Relaxed surfaces of BaPt4Y3 (Pmmn)

Miller indices refer to the conventional cell with roughly a = 3.9 Å, b = 4.5 Å, c = 22.2 Å. A slab's termination, or an adsorbate's site, needn't be the most stable one. Unless it was free, the lattice is the bulk crystal's, which may come from another functional.

A (001) slab (2 Ba, 8 Pt and 6 Y atoms), relaxed in r2SCAN:
16
Lattice="3.9006 0 0 0 4.414 0 0 0 35.2279" pbc="T T F"
Ba 2.925 3.31 7.846
Pt 0.975 1.103 9.007
Pt 0.975 3.31 10.716
Y 2.925 1.103 11.217
Y 0.975 3.31 13.537
Pt 2.925 1.103 14.106
Pt 2.925 3.31 15.905
Y 0.975 1.103 16.452
Y 2.925 3.31 18.776
Pt 0.975 1.103 19.323
Pt 0.975 3.31 21.122
Y 2.925 1.103 21.691
Y 0.975 3.31 24.011
Pt 2.925 1.103 24.512
Pt 2.925 3.31 26.221
Ba 0.975 1.103 27.381

A (001) slab with BaPt2Y3 beyond the crystal's formula (8 Ba, 30 Pt and 24 Y atoms), relaxed in r2SCAN:
62
Lattice="4.414 0 0 0 7.8011 0 0 0 57.6026" pbc="T T F"
Ba 3.31 0.983 7.998
Ba 3.31 4.867 7.998
Pt 1.103 6.826 9.018
Pt 3.31 2.925 10.665
Pt 3.31 6.826 10.758
Y 1.103 0.987 11.245
Y 1.103 4.864 11.245
Y 3.31 2.925 13.548
Y 3.31 6.826 13.557
Pt 1.103 0.995 14.086
Pt 1.103 4.856 14.086
Pt 3.31 0.981 15.899
Pt 3.31 4.87 15.899
Y 1.103 6.826 16.448
Y 1.103 2.925 16.456
Y 3.31 0.974 18.774
Y 3.31 4.876 18.774
Pt 1.103 2.925 19.325
Pt 1.103 6.826 19.319
Pt 3.31 2.925 21.123
Pt 3.31 6.826 21.122
Y 1.103 0.975 21.684
Y 1.103 4.876 21.684
Y 3.31 2.925 24.002
Y 3.31 6.826 24.003
Pt 1.103 0.975 24.5
Pt 1.103 4.876 24.5
Pt 3.31 0.975 26.262
Pt 3.31 4.876 26.262
Ba 1.103 2.925 27.324
Ba 1.103 6.826 27.324
Ba 3.31 0.975 30.279
Ba 3.31 4.876 30.278
Pt 1.103 2.925 31.34
Pt 1.103 6.826 31.34
Pt 3.31 2.925 33.103
Pt 3.31 6.826 33.103
Y 1.103 0.975 33.601
Y 1.103 4.876 33.599
Y 3.31 2.926 35.918
Y 3.31 6.825 35.918
Pt 1.103 0.975 36.48
Pt 1.103 4.876 36.481
Pt 3.31 0.975 38.278
Pt 3.31 4.876 38.283
Y 1.103 2.926 38.829
Y 1.103 6.825 38.829
Y 3.31 0.975 41.147
Y 3.31 4.876 41.155
Pt 1.103 2.92 41.703
Pt 1.103 6.831 41.703
Pt 3.31 2.906 43.517
Pt 3.31 6.846 43.517
Y 1.103 4.876 44.046
Y 1.103 0.975 44.054
Y 3.31 2.914 46.357
Y 3.31 6.838 46.357
Pt 1.103 4.876 46.844
Pt 1.103 0.975 46.937
Pt 3.31 4.876 48.585
Ba 1.103 2.918 49.604
Ba 1.103 6.835 49.604

A (001) slab with Ba2Pt4Y2 beyond the crystal's formula (4 Ba, 12 Pt and 8 Y atoms), relaxed in r2SCAN:
24
Lattice="3.9006 0 0 0 4.414 0 0 0 46.322" pbc="T T F"
Ba 0.975 3.31 7.433
Pt 2.925 1.103 8.594
Pt 2.925 3.31 10.303
Y 0.975 1.103 10.803
Y 2.925 3.31 13.127
Pt 0.975 1.103 13.692
Pt 0.975 3.31 15.489
Y 2.925 1.103 16.047
Y 0.975 3.31 18.369
Pt 2.925 1.103 18.864
Pt 2.925 3.31 20.628
Ba 0.975 1.103 21.688
Ba 2.925 3.31 24.634
Pt 0.975 1.103 25.694
Pt 0.975 3.31 27.458
Y 2.925 1.103 27.953
Y 0.975 3.31 30.275
Pt 2.925 1.103 30.833
Pt 2.925 3.31 32.63
Y 0.975 1.103 33.195
Y 2.925 3.31 35.519
Pt 0.975 1.103 36.019
Pt 0.975 3.31 37.728
Ba 2.925 1.103 38.889
